Relaxed structures from a DFT study of a single Ru adatom on Ru(0001) with Sn in a quarter of its top layer

They can include metastable forms and reference structures, such as a clean host or a free molecule. Learned potentials proposed many of the starting structures, and made any amorphous part.

A clean slab (Ru60Sn4, net moment 9.8 μB), relaxed in r2SCAN+rVV10 with the first 32 atoms held:
64
Lattice="10.7864 0 0 5.3932 9.3413 0 0 0 21.9" pbc="T T F"
Ru 0 -0.001 2
Ru 2.696 -0.001 2
Ru 5.393 -0.001 2
Ru 8.089 -0.001 2
Ru 1.348 2.335 2
Ru 4.045 2.335 2
Ru 6.741 2.335 2
Ru 9.438 2.335 2
Ru 2.696 4.67 2
Ru 5.393 4.67 2
Ru 8.089 4.67 2
Ru 10.786 4.67 2
Ru 4.045 7.005 2
Ru 6.741 7.005 2
Ru 9.438 7.005 2
Ru 12.134 7.005 2
Ru 2.696 1.556 4.127
Ru 5.393 1.556 4.127
Ru 8.089 1.556 4.127
Ru 10.786 1.556 4.127
Ru 4.045 3.892 4.127
Ru 6.741 3.892 4.127
Ru 9.438 3.892 4.127
Ru 12.134 3.892 4.127
Ru 5.393 6.227 4.127
Ru 8.089 6.227 4.127
Ru 10.786 6.227 4.127
Ru 13.483 6.227 4.127
Ru 6.741 8.562 4.127
Ru 9.438 8.562 4.127
Ru 12.134 8.562 4.127
Ru 14.831 8.562 4.127
Ru 0 -0.001 6.243
Ru 2.696 0.019 6.228
Ru 5.393 -0.001 6.243
Ru 8.089 0.019 6.228
Ru 1.365 2.325 6.228
Ru 4.028 2.325 6.228
Ru 6.758 2.325 6.228
Ru 9.421 2.325 6.228
Ru 2.696 4.67 6.243
Ru 5.393 4.689 6.228
Ru 8.089 4.67 6.243
Ru 10.786 4.689 6.228
Ru 4.061 6.996 6.228
Ru 6.724 6.996 6.228
Ru 9.454 6.996 6.228
Ru 12.118 6.996 6.228
Ru 5.393 1.544 8.317
Ru 10.786 1.544 8.317
Ru 4.034 3.898 8.317
Ru 6.752 3.898 8.317
Ru 9.427 3.898 8.317
Ru 12.145 3.898 8.317
Ru 8.089 6.214 8.317
Ru 13.483 6.214 8.317
Ru 6.73 8.568 8.317
Ru 9.449 8.568 8.317
Ru 12.123 8.568 8.317
Ru 14.842 8.568 8.317
Sn 2.696 1.556 8.882
Sn 8.089 1.556 8.882
Sn 5.393 6.227 8.882
Sn 10.786 6.227 8.882

A clean slab (Ru60Sn4), relaxed in PBEsol with the first 32 atoms held:
64
Lattice="10.7644 0 0 5.3822 9.3222 0 0 0 21.8553" pbc="T T F"
Ru 0 -0.001 1.996
Ru 2.691 -0.001 1.996
Ru 5.382 -0.001 1.996
Ru 8.073 -0.001 1.996
Ru 1.345 2.33 1.996
Ru 4.036 2.33 1.996
Ru 6.727 2.33 1.996
Ru 9.418 2.33 1.996
Ru 2.691 4.66 1.996
Ru 5.382 4.66 1.996
Ru 8.073 4.66 1.996
Ru 10.764 4.66 1.996
Ru 4.036 6.991 1.996
Ru 6.727 6.991 1.996
Ru 9.418 6.991 1.996
Ru 12.11 6.991 1.996
Ru 2.691 1.553 4.118
Ru 5.382 1.553 4.118
Ru 8.073 1.553 4.118
Ru 10.764 1.553 4.118
Ru 4.036 3.884 4.118
Ru 6.727 3.884 4.118
Ru 9.418 3.884 4.118
Ru 12.11 3.884 4.118
Ru 5.382 6.214 4.118
Ru 8.073 6.214 4.118
Ru 10.764 6.214 4.118
Ru 13.455 6.214 4.118
Ru 6.727 8.545 4.118
Ru 9.418 8.545 4.118
Ru 12.11 8.545 4.118
Ru 14.801 8.545 4.118
Ru 0 -0.001 6.233
Ru 2.691 0.019 6.219
Ru 5.382 -0.001 6.233
Ru 8.073 0.019 6.219
Ru 1.363 2.32 6.219
Ru 4.019 2.32 6.219
Ru 6.745 2.32 6.219
Ru 9.401 2.32 6.219
Ru 2.691 4.66 6.233
Ru 5.382 4.68 6.219
Ru 8.073 4.66 6.233
Ru 10.764 4.68 6.219
Ru 4.054 6.981 6.219
Ru 6.71 6.981 6.219
Ru 9.436 6.981 6.219
Ru 12.092 6.981 6.219
Ru 5.382 1.545 8.29
Ru 10.764 1.545 8.29
Ru 4.029 3.888 8.29
Ru 6.734 3.888 8.29
Ru 9.412 3.888 8.29
Ru 12.117 3.888 8.29
Ru 8.073 6.206 8.29
Ru 13.455 6.206 8.29
Ru 6.72 8.549 8.29
Ru 9.425 8.549 8.29
Ru 12.103 8.549 8.29
Ru 14.808 8.549 8.29
Sn 2.691 1.553 8.849
Sn 8.073 1.553 8.849
Sn 5.382 6.214 8.849
Sn 10.764 6.214 8.849

A clean slab (Ru60Sn4), relaxed in RPBE with the first 32 atoms held:
64
Lattice="10.9376 0 0 5.4688 9.4723 0 0 0 22.207" pbc="T T F"
Ru 0 -0.001 2.028
Ru 2.734 -0.001 2.028
Ru 5.468 -0.001 2.028
Ru 8.203 -0.001 2.028
Ru 1.367 2.367 2.028
Ru 4.101 2.367 2.028
Ru 6.836 2.367 2.028
Ru 9.57 2.367 2.028
Ru 2.734 4.735 2.028
Ru 5.468 4.735 2.028
Ru 8.203 4.735 2.028
Ru 10.937 4.735 2.028
Ru 4.101 7.104 2.028
Ru 6.836 7.104 2.028
Ru 9.57 7.104 2.028
Ru 12.304 7.104 2.028
Ru 2.734 1.578 4.184
Ru 5.468 1.578 4.184
Ru 8.203 1.578 4.184
Ru 10.937 1.578 4.184
Ru 4.101 3.946 4.184
Ru 6.836 3.946 4.184
Ru 9.57 3.946 4.184
Ru 12.304 3.946 4.184
Ru 5.468 6.314 4.184
Ru 8.203 6.314 4.184
Ru 10.937 6.314 4.184
Ru 13.672 6.314 4.184
Ru 6.836 8.682 4.184
Ru 9.57 8.682 4.184
Ru 12.304 8.682 4.184
Ru 15.039 8.682 4.184
Ru 0 -0.001 6.332
Ru 2.734 0.023 6.318
Ru 5.468 -0.001 6.332
Ru 8.203 0.023 6.318
Ru 1.387 2.356 6.318
Ru 4.081 2.356 6.318
Ru 6.856 2.356 6.318
Ru 9.549 2.356 6.318
Ru 2.734 4.735 6.332
Ru 8.203 4.735 6.332
Ru 5.468 4.759 6.318
Ru 10.937 4.759 6.318
Ru 4.122 7.092 6.318
Ru 6.815 7.092 6.318
Ru 9.591 7.092 6.318
Ru 12.284 7.092 6.318
Ru 5.468 1.57 8.416
Ru 10.937 1.57 8.416
Ru 4.094 3.95 8.416
Ru 6.843 3.95 8.416
Ru 9.563 3.95 8.416
Ru 12.311 3.95 8.416
Ru 8.203 6.306 8.416
Ru 13.672 6.306 8.416
Ru 6.828 8.686 8.416
Ru 9.577 8.686 8.416
Ru 12.297 8.686 8.416
Ru 15.046 8.686 8.416
Sn 2.734 1.578 9.027
Sn 8.203 1.578 9.027
Sn 5.468 6.314 9.027
Sn 10.937 6.314 9.027
